Relaxed structures from a DFT study of the Σ11 (441)/(-2-25)[1-10] asymmetric tilt grain boundary in fcc Ir

They can include metastable forms and reference structures, such as a clean host or a free molecule. Learned potentials proposed many of the starting structures, and made any amorphous part.

One form of the boundary (Ir76), relaxed in r2SCAN:
76
Lattice="2.7188 0 0 0 15.6184 0.0074 0 -0.4388 25.9667" pbc="T T T"
Ir 0 0 0
Ir 1.359 5.928 0.27
Ir 0 11.824 0.708
Ir 1.359 2.13 0.925
Ir 0 8.013 1.365
Ir 1.359 13.954 1.756
Ir 0 4.28 1.93
Ir 1.359 10.172 2.389
Ir 0 0.487 2.665
Ir 1.359 6.34 3.013
Ir 0 12.295 3.388
Ir 1.359 2.643 3.494
Ir 0 8.473 4.019
Ir 1.359 14.5 4.424
Ir 0 4.711 4.73
Ir 1.359 10.529 5.103
Ir 1.359 6.961 5.708
Ir 1.359 2.285 5.879
Ir 0 12.643 5.943
Ir 0 0.142 6.468
Ir 0 9.122 7.033
Ir 1.359 4.707 7.077
Ir 1.359 13.802 7.789
Ir 0 2.637 8.104
Ir 1.359 7.088 8.315
Ir 0 11.55 8.482
Ir 1.359 0.5 8.976
Ir 0 4.99 9.375
Ir 1.359 9.478 9.475
Ir 0 13.989 10.042
Ir 1.359 2.871 10.424
Ir 0 7.349 10.63
Ir 1.359 11.828 10.881
Ir 0 0.739 11.312
Ir 1.359 5.248 11.733
Ir 0 9.711 11.871
Ir 1.359 14.226 12.339
Ir 0 3.123 12.745
Ir 1.359 7.596 12.983
Ir 0 12.069 13.222
Ir 1.359 0.966 13.628
Ir 0 5.481 14.096
Ir 1.359 9.944 14.234
Ir 0 14.453 14.655
Ir 1.359 3.364 15.086
Ir 0 7.843 15.337
Ir 1.359 12.321 15.543
Ir 0 1.203 15.925
Ir 1.359 5.714 16.492
Ir 0 10.202 16.592
Ir 1.359 14.692 16.991
Ir 0 3.642 17.485
Ir 1.359 8.104 17.652
Ir 0 12.555 17.863
Ir 1.359 1.39 18.178
Ir 0 6.07 18.934
Ir 1.359 10.485 18.89
Ir 0 15.05 19.499
Ir 0 2.549 20.024
Ir 1.359 12.907 20.088
Ir 1.359 8.231 20.259
Ir 1.359 4.663 20.864
Ir 0 10.481 21.237
Ir 1.359 0.692 21.543
Ir 0 6.718 21.948
Ir 1.359 12.549 22.473
Ir 0 2.896 22.579
Ir 1.359 8.852 22.954
Ir 0 14.705 23.302
Ir 1.359 5.02 23.578
Ir 0 10.911 24.037
Ir 1.359 1.238 24.21
Ir 0 7.179 24.602
Ir 1.359 13.062 25.042
Ir 0 3.368 25.259
Ir 1.359 9.264 25.697

One form of the boundary (Ir76), relaxed in r2SCAN:
76
Lattice="2.7188 0 0 0 15.6184 0.0149 0 1.9902 25.9737" pbc="T T T"
Ir 0 0 0
Ir 1.359 5.905 0.381
Ir 0 11.844 0.616
Ir 1.359 2.109 0.999
Ir 0 8.044 1.335
Ir 1.359 13.959 1.68
Ir 0 4.236 2.059
Ir 1.359 10.184 2.268
Ir 0 0.469 2.701
Ir 1.359 6.387 3.047
Ir 0 12.289 3.296
Ir 1.359 2.564 3.699
Ir 0 8.576 3.915
Ir 1.359 14.391 4.345
Ir 0 4.745 4.717
Ir 1.359 10.69 4.984
Ir 0 0.793 5.459
Ir 0 12.822 6.011
Ir 0 7.821 6.21
Ir 1.359 2.913 6.269
Ir 1.359 5.723 6.87
Ir 0 10.382 7.26
Ir 1.359 14.959 7.38
Ir 0 3.836 8.233
Ir 1.359 8.357 8.378
Ir 0 12.844 8.587
Ir 1.359 1.656 8.907
Ir 0 6.201 9.333
Ir 1.359 10.725 9.596
Ir 0 15.196 9.855
Ir 1.359 4.084 10.462
Ir 0 8.58 10.673
Ir 1.359 13.068 10.894
Ir 0 1.937 11.327
Ir 1.359 6.458 11.681
Ir 0 10.951 11.963
Ir 1.359 15.438 12.274
Ir 0 4.328 12.756
Ir 1.359 8.817 12.986
Ir 0 13.306 13.216
Ir 1.359 2.195 13.697
Ir 0 6.683 14.009
Ir 1.359 11.175 14.291
Ir 0 15.697 14.644
Ir 1.359 4.566 15.078
Ir 0 9.054 15.298
Ir 1.359 13.55 15.509
Ir 0 2.437 16.117
Ir 1.359 6.909 16.375
Ir 0 11.432 16.639
Ir 1.359 15.978 17.065
Ir 0 4.79 17.384
Ir 1.359 9.276 17.594
Ir 0 13.798 17.739
Ir 1.359 2.675 18.592
Ir 0 7.251 18.712
Ir 1.359 11.911 19.102
Ir 1.359 14.721 19.703
Ir 0 9.812 19.762
Ir 0 4.812 19.961
Ir 0 16.841 20.512
Ir 1.359 6.943 20.988
Ir 0 12.889 21.255
Ir 1.359 3.242 21.627
Ir 0 9.057 22.057
Ir 1.359 15.069 22.273
Ir 0 5.344 22.675
Ir 1.359 11.247 22.925
Ir 0 17.164 23.271
Ir 1.359 7.449 23.704
Ir 0 13.397 23.913
Ir 1.359 3.675 24.291
Ir 0 9.589 24.637
Ir 1.359 15.525 24.972
Ir 0 5.789 25.356
Ir 1.359 11.728 25.591

One form of the boundary (Ir80), relaxed in r2SCAN:
80
Lattice="2.7188 0 0 0 15.6184 0.0009 0 -0.3922 27.3206" pbc="T T T"
Ir 2.039 10.791 0.222
Ir 0.68 1.058 0.511
Ir 2.039 6.966 0.789
Ir 0.68 12.905 1.192
Ir 2.039 3.179 1.488
Ir 0.68 9.122 1.866
Ir 2.039 15.027 2.169
Ir 0.68 5.306 2.434
Ir 2.039 11.243 2.903
Ir 0.68 1.523 3.2
Ir 2.039 7.453 3.457
Ir 0.68 13.402 3.885
Ir 2.039 3.658 4.169
Ir 0.68 9.55 4.586
Ir 2.039 15.52 4.891
Ir 0.68 5.783 4.99
Ir 2.039 11.74 5.502
Ir 0.68 2.092 5.914
Ir 2.039 7.802 6.172
Ir 0.68 13.772 6.623
Ir 0.68 5.58 7.418
Ir 2.039 0.301 7.479
Ir 2.039 10.222 7.487
Ir 2.039 3.411 7.886
Ir 0.68 8.139 8.476
Ir 2.039 12.712 8.681
Ir 0.68 1.569 9.321
Ir 2.039 6.076 9.6
Ir 0.68 10.582 9.73
Ir 2.039 15.035 10.097
Ir 0.68 3.92 10.478
Ir 2.039 8.441 10.807
Ir 0.68 12.938 11.035
Ir 2.039 1.833 11.594
Ir 0.68 6.303 11.883
Ir 2.039 10.796 12.107
Ir 0.68 15.299 12.487
Ir 2.039 4.184 12.858
Ir 0.68 8.682 13.139
Ir 2.039 13.163 13.403
Ir 0.68 2.065 13.918
Ir 2.039 6.546 14.181
Ir 0.68 11.044 14.462
Ir 2.039 -0.071 14.833
Ir 0.68 4.432 15.213
Ir 2.039 8.924 15.438
Ir 0.68 13.395 15.727
Ir 2.039 2.29 16.286
Ir 0.68 6.787 16.514
Ir 2.039 11.308 16.842
Ir 0.68 0.193 17.223
Ir 2.039 4.646 17.591
Ir 0.68 9.152 17.721
Ir 2.039 13.659 18
Ir 0.68 2.516 18.64
Ir 2.039 7.089 18.844
Ir 0.68 11.817 19.434
Ir 0.68 5.006 19.833
Ir 0.68 14.927 19.842
Ir 2.039 9.648 19.902
Ir 2.039 1.456 20.698
Ir 0.68 7.425 21.149
Ir 2.039 13.136 21.407
Ir 0.68 3.487 21.819
Ir 2.039 9.444 22.331
Ir 0.68 -0.293 22.43
Ir 2.039 5.678 22.735
Ir 0.68 11.57 23.152
Ir 2.039 1.826 23.436
Ir 0.68 7.775 23.864
Ir 2.039 13.705 24.121
Ir 0.68 3.985 24.417
Ir 2.039 9.922 24.886
Ir 0.68 0.201 25.152
Ir 2.039 6.106 25.455
Ir 0.68 12.049 25.833
Ir 2.039 2.322 26.129
Ir 0.68 8.262 26.532
Ir 2.039 14.17 26.809
Ir 0.68 4.437 27.099

One form of the boundary (Ir76), relaxed in r2SCAN:
76
Lattice="2.7188 0 0 0 15.6184 -0.0012 0 -5.4896 25.9614" pbc="T T T"
Ir 2.039 10.744 0.172
Ir 0.68 1.071 0.508
Ir 2.039 6.988 0.856
Ir 0.68 12.87 1.159
Ir 2.039 3.21 1.501
Ir 0.68 9.109 1.828
Ir 2.039 15.009 2.124
Ir 0.68 5.322 2.543
Ir 2.039 11.221 2.875
Ir 0.68 1.551 3.145
Ir 2.039 7.474 3.53
Ir 0.68 13.371 3.846
Ir 2.039 3.638 4.239
Ir 0.68 9.585 4.543
Ir 2.039 -0.114 4.679
Ir 0.68 5.814 5.149
Ir 2.039 11.782 5.567
Ir 0.68 1.912 5.862
Ir 2.039 7.846 6.274
Ir 2.039 -0.293 7.119
Ir 0.68 9.99 7.124
Ir 0.68 4.342 7.173
Ir 0.68 13.137 7.499
Ir 2.039 2.276 8.173
Ir 0.68 6.81 8.344
Ir 2.039 11.312 8.935
Ir 0.68 0.232 9.301
Ir 2.039 4.702 9.42
Ir 0.68 9.148 9.712
Ir 2.039 -1.945 10.075
Ir 0.68 2.584 10.526
Ir 2.039 7.062 10.701
Ir 0.68 11.58 11.208
Ir 2.039 0.463 11.592
Ir 0.68 4.93 11.796
Ir 2.039 9.41 12.061
Ir 0.68 -1.684 12.444
Ir 2.039 2.836 12.883
Ir 0.68 7.291 13.078
Ir 2.039 11.811 13.517
Ir 0.68 0.717 13.9
Ir 2.039 5.196 14.165
Ir 0.68 9.664 14.369
Ir 2.039 -1.453 14.753
Ir 0.68 3.065 15.259
Ir 2.039 7.543 15.435
Ir 0.68 12.072 15.886
Ir 2.039 0.979 16.249
Ir 0.68 5.425 16.541
Ir 2.039 9.895 16.66
Ir 0.68 -1.185 17.026
Ir 2.039 3.317 17.617
Ir 0.68 7.851 17.788
Ir 2.039 -3.01 18.462
Ir 2.039 0.137 18.837
Ir 2.039 5.785 18.788
Ir 0.68 10.42 18.842
Ir 0.68 2.28 19.687
Ir 2.039 8.215 20.099
Ir 0.68 -1.655 20.394
Ir 2.039 4.313 20.812
Ir 0.68 10.241 21.282
Ir 2.039 0.542 21.418
Ir 0.68 6.489 21.722
Ir 2.039 -3.244 22.115
Ir 0.68 2.653 22.431
Ir 2.039 8.576 22.816
Ir 0.68 -1.094 23.086
Ir 2.039 4.805 23.418
Ir 0.68 -4.882 23.837
Ir 2.039 1.018 24.133
Ir 0.68 6.917 24.46
Ir 2.039 -2.743 24.802
Ir 0.68 3.139 25.105
Ir 2.039 9.056 25.453
Ir 0.68 -0.618 25.789

One form of the boundary (Ir77), relaxed in r2SCAN:
77
Lattice="2.7188 0 0 0 15.6184 0.0019 -1.3594 -3.8661 26.3134" pbc="T T T"
Ir 0.68 2.967 0.108
Ir 2.039 8.861 0.523
Ir 0.68 14.77 0.887
Ir 2.039 5.105 1.16
Ir 0.68 10.985 1.5
Ir 2.039 1.281 1.754
Ir 0.68 7.219 2.192
Ir 2.039 13.111 2.576
Ir 0.68 3.436 2.768
Ir 2.039 9.365 3.214
Ir 0.68 -0.352 3.545
Ir 2.039 5.524 3.855
Ir 0.68 11.482 4.234
Ir 2.039 1.789 4.322
Ir 0.68 7.678 4.806
Ir 2.039 13.68 5.292
Ir 0.68 3.828 5.498
Ir 2.039 9.713 5.937
Ir 2.039 1.656 6.758
Ir 0.68 6.233 6.842
Ir 0.68 11.847 6.815
Ir 0.68 -0.518 7.213
Ir 2.039 4.164 7.828
Ir 0.68 8.714 8.02
Ir 2.039 13.217 8.586
Ir 0.68 2.094 8.955
Ir 2.039 6.595 9.081
Ir 0.68 11.058 9.428
Ir 2.039 -0.062 9.791
Ir 0.68 4.455 10.172
Ir 2.039 8.956 10.373
Ir 0.68 13.462 10.858
Ir 2.039 2.335 11.251
Ir 0.68 6.811 11.44
Ir 2.039 11.311 11.793
Ir 0.68 0.208 12.176
Ir 2.039 4.702 12.525
Ir 0.68 9.173 12.741
Ir -0.68 -1.931 13.157
Ir 0.68 2.582 13.573
Ir -0.68 7.053 13.789
Ir 0.68 11.547 14.138
Ir -0.68 0.444 14.521
Ir 0.68 4.944 14.874
Ir -0.68 9.42 15.063
Ir 0.68 -1.707 15.456
Ir -0.68 2.799 15.941
Ir 0.68 7.3 16.142
Ir -0.68 11.817 16.522
Ir 0.68 0.697 16.885
Ir -0.68 5.161 17.233
Ir 0.68 9.661 17.358
Ir -0.68 -1.461 17.728
Ir 0.68 3.042 18.294
Ir -0.68 7.592 18.486
Ir 0.68 12.273 19.101
Ir 0.68 -0.092 19.499
Ir 0.68 5.522 19.471
Ir -0.68 10.099 19.556
Ir -0.68 2.042 20.377
Ir 0.68 7.928 20.815
Ir -0.68 -1.924 21.021
Ir 0.68 4.078 21.508
Ir -0.68 9.967 21.992
Ir 0.68 0.274 22.08
Ir -0.68 6.231 22.459
Ir 0.68 12.107 22.768
Ir -0.68 2.391 23.1
Ir 0.68 8.32 23.546
Ir -0.68 -1.356 23.738
Ir 0.68 4.537 24.122
Ir -0.68 10.474 24.56
Ir 0.68 0.77 24.813
Ir -0.68 6.65 25.154
Ir 0.68 -3.015 25.426
Ir -0.68 2.894 25.791
Ir 0.68 8.788 26.206
